Relaxed structures from a DFT study of a regular O atom near the interface of amorphous Al2O3 on amorphous InGaZnO4

They can include metastable forms and reference structures, such as a clean host or a free molecule. Learned potentials proposed many of the starting structures, and made any amorphous part.

A reaction's end (Al52Ga20HIn20O158Zn20, charge +1), relaxed in HSE06:
271
Lattice="11 0 0 0 11 0 0 0 25.6374" pbc="T T T"
O 7.573 9.472 0.212
O 0.259 9.911 0.229
Ga 8.307 3.764 0.304
In 2.589 3.954 0.489
O 5.695 7.204 0.649
Zn 6.929 0.239 0.658
Zn 3.542 0.55 0.666
In 9.4 9.075 1.036
Ga 5.685 5.317 1.064
O 8.984 5.331 1.093
In 3.572 7.521 1.061
O 1.386 7.716 1.122
O 5.834 3.23 1.167
In 10.954 6.137 1.159
O 3.834 5.4 1.293
O 3.056 2.212 1.642
O 9.082 2.684 1.608
Zn 10.99 2.889 1.611
O 3.327 9.824 1.592
O 0.393 0.958 1.723
Zn 1.448 9.649 1.823
O 0.916 4.47 2.196
O 5.815 0.293 2.333
O 9.639 7.549 2.522
O 8.784 10.585 2.453
Ga 5.793 2.118 2.56
O 6.365 5.572 2.859
Zn 8.433 5.813 2.938
Ga 10.349 0.299 3.063
O 4.265 7.706 3.074
Ga 2.831 2.023 3.437
Zn 8.835 2.874 3.504
O 0.388 9.733 3.491
In 4.244 9.881 3.472
O 1.029 6.71 3.72
O 7.143 2.077 3.819
O 4.586 2.675 3.878
Zn 4.966 4.685 3.96
Ga 1.332 4.868 3.977
Ga 10.726 7.988 3.954
In 7.344 10.91 4.09
O 2.898 0.36 4.156
O 9.292 4.551 4.274
Zn 2.848 7.12 4.251
In 5.988 7.331 4.272
O 1.643 3.005 4.394
O 5.995 9.389 4.421
O 10.104 1.465 4.469
O 3.19 5.188 4.576
O 7.87 6.897 4.986
Zn 1.582 10.197 5.03
O 2.926 8.829 5.126
O 8.718 10.056 5.444
Ga 5.697 2.416 5.485
O 6.136 4.227 5.531
Zn 0.119 2.958 5.683
O 10.602 8.12 5.755
O 6.563 0.886 5.923
O 0.839 4.902 5.904
In 8.212 5.007 5.948
O 5.043 6.849 6.121
In 9.729 0.534 6.417
In 2.776 4.038 6.377
In 8.612 8.223 6.525
O 4.137 2.333 6.593
Zn 0.236 6.532 6.715
O 0.777 10.743 6.73
In 3.833 8.291 6.915
Zn 2.739 0.944 7.101
O 9.745 2.576 7.059
O 1.49 2.534 7.223
O 4.123 10.393 7.291
Zn 5.607 5.381 7.351
O 9.347 6.307 7.368
O 1.699 7.683 7.616
In 6.332 10.818 7.633
O 7.413 4.402 7.78
O 7.042 8.828 7.774
Ga 0.797 9.294 7.894
O 3.966 4.498 8.029
O 8.428 0.408 8.096
In 8.074 2.53 8.5
Ga 4.406 2.706 8.553
O 6.071 1.861 8.661
O 10.126 9.054 8.678
In 0.212 3.018 8.815
Zn 8.517 5.49 9.013
O 4.148 8.319 9.012
O 3.314 1.164 9.123
O 5.903 6.117 9.249
Ga 3.846 10.218 9.183
O 1.931 9.792 9.341
Zn 2.228 7.586 9.576
In 6.255 8.146 9.579
O 9.39 3.747 9.668
O 10.875 1.199 9.812
O 5.673 10.341 9.765
In 9.362 10.815 9.879
Zn 1.629 0.528 10.148
O 1.595 3.857 10.107
O 8.305 7.057 10.212
Ga 9.978 7.878 10.177
Ga 4.667 5.29 10.315
O 4.508 3.431 10.363
O 0.477 6.9 10.41
Zn 6.127 1.177 10.536
O 8.079 1.363 10.584
O 3.202 6.42 10.768
Ga 2.886 3.004 11.199
O 9.752 9.352 11.322
In 1.221 5.335 11.64
O 2.217 1.395 11.733
In 9.347 2.52 11.689
Zn 7.404 6.452 11.944
O 3.409 9.343 11.863
O 5.433 5.904 11.991
Ga 4.235 7.502 11.987
O 5.923 8.442 11.992
O 5.288 1.191 12.237
O 10.655 3.909 12.345
O 8.242 4.732 12.437
H 9.228 4.792 12.376
Zn 5.008 10.31 12.435
O 2.853 4.238 12.53
O 10.25 0.994 12.858
Ga 1.068 1.209 13.136
Ga 9.823 8.959 13.13
O 8.317 7.785 13.243
Zn 4.379 4.876 13.444
O 0.573 8.287 13.45
Ga 2.335 9.089 13.37
O 3.295 7.34 13.532
Ga 6.024 2.024 13.656
O 7.9 2.215 13.667
O 0.689 5.622 13.682
Ga 6.718 8.463 13.82
O 5.973 3.837 13.91
O 1.631 10.722 13.985
Al 0.072 4.043 14.137
Al 7.798 4.083 14.083
O 6.267 10.209 14.091
O 1.037 2.574 14.302
O 9.517 9.931 14.64
Al 0.692 7 14.685
In 9.348 1.05 14.821
O 9.441 3.864 14.888
O 7.484 5.596 15.057
O 3.19 9.217 15.134
O 4.173 5.69 15.344
Al 3.694 7.5 15.35
O 5.771 7.619 15.255
O 5.378 1.49 15.351
O 10.234 7.227 15.629
Al 2.034 10.411 15.732
Al 6.198 10.951 15.693
O 3.104 3.413 15.838
O 2.022 6.787 15.777
Al 5.861 5.721 15.861
Al 1.431 2.539 16.077
O 0.693 4.28 16.073
Al 2.483 5.057 16.098
Al 8.666 6.494 16.079
Al 9.874 8.963 16.098
O 7.839 0.352 16.219
O 2.269 1.017 16.315
O 10.553 1.896 16.43
Al 4.627 2.769 16.415
O 8.221 8.248 16.387
O 0.515 9.648 16.391
Al 9.825 3.577 16.696
O 5.786 4.106 16.756
O 5.562 9.764 16.814
Al 6.547 8.23 16.962
O 8.946 5.151 17.224
O 8.1 2.819 17.262
O 3.999 7.658 17.314
O 6.678 6.397 17.389
Al 7.301 4.333 17.642
O 2.754 10.165 17.67
Al 7.921 1.163 17.79
O 4.327 1.938 17.923
O 2.54 5.215 17.868
Al 4.216 9.309 17.857
Al 2.656 1.075 18.149
O 1.554 2.594 18.062
Al 1.006 9.585 18.107
Al 2.756 6.879 18.347
O 10.342 3.515 18.507
O 1.4 7.954 18.585
O 10.208 9.098 18.558
O 6.511 0.545 18.653
O 9.359 0.813 18.744
Al 10.918 1.8 18.674
Al 1.173 4.316 18.655
O 6.758 8.502 18.734
O 0.904 0.216 18.835
O 0.133 5.754 18.894
Al 9.474 5.059 19.225
Al 7.223 6.79 19.173
O 7.478 4.752 19.348
O 8.961 6.842 19.343
Al 10.714 7.441 19.288
Al 5.14 1.518 19.474
O 4.562 9.356 19.636
Al 9.494 10.304 19.657
Al 6.393 9.975 19.808
O 3.364 0.894 19.875
O 3.482 6.741 19.955
O 1.89 4.255 20.355
O 5.967 6.398 20.37
O 0.472 1.923 20.456
O 5.997 2.812 20.459
O 8.009 10.188 20.512
Al 0.987 0.205 20.729
Al 4.859 7.773 20.75
Al 6.161 4.631 20.804
O 5.582 0.363 20.881
O 9.787 4.711 20.949
O 2.081 9.77 20.851
Al 3.77 10.483 20.946
O 0.122 7.482 21.011
Al 2.964 5.485 21.071
O 10.459 10.374 21.081
Al 1.312 3.013 21.487
O 6.212 8.801 21.453
O 4.387 4.578 21.648
Al 6.608 1.673 21.822
Al 0.071 5.788 21.82
Al 1.674 8.181 21.778
O 3.623 8.253 22.007
Al 7.601 9.632 22.139
O 1.838 6.291 22.161
O 8.27 2.355 22.252
O 7.196 4.862 22.313
Al 8.882 4.21 22.397
O 1.002 0.476 22.536
O 2.698 2.459 22.505
O 0.452 3.991 22.643
O 3.873 10.946 22.752
Al 4.151 3.368 22.919
Al 10.613 10.246 22.872
O 6.997 0.115 23.007
O 9.066 9.083 22.986
O 5.614 2.397 23.13
O 9.791 5.946 23.087
Al 2.471 0.856 23.307
O 0.771 8.865 23.274
O 5.042 6.463 23.61
Al 4.15 7.924 23.636
Al 6.587 5.768 23.715
Al 5.356 10.847 23.729
Al 9.285 7.468 23.757
Al 8.704 1.733 23.868
O 9.995 0.537 24.175
O 9.319 3.552 24.204
O 7.588 7.173 24.189
O 5.364 9.141 24.24
Al 0.105 3.932 24.332
O 4.066 3.48 24.683
O 2.83 8.056 24.765
O 2.14 0.53 24.961
Al 5.717 2.647 25.021
Al 1.041 8.399 25.009
O 6.7 4.626 25.11
O 5.197 0.816 25.223
O 7.505 1.966 25.177
O 1.002 5.128 25.233
O 10.271 7.662 25.223
Al 6.553 8.224 25.184
O 0.577 2.567 25.331
Al 0.433 0.741 25.488
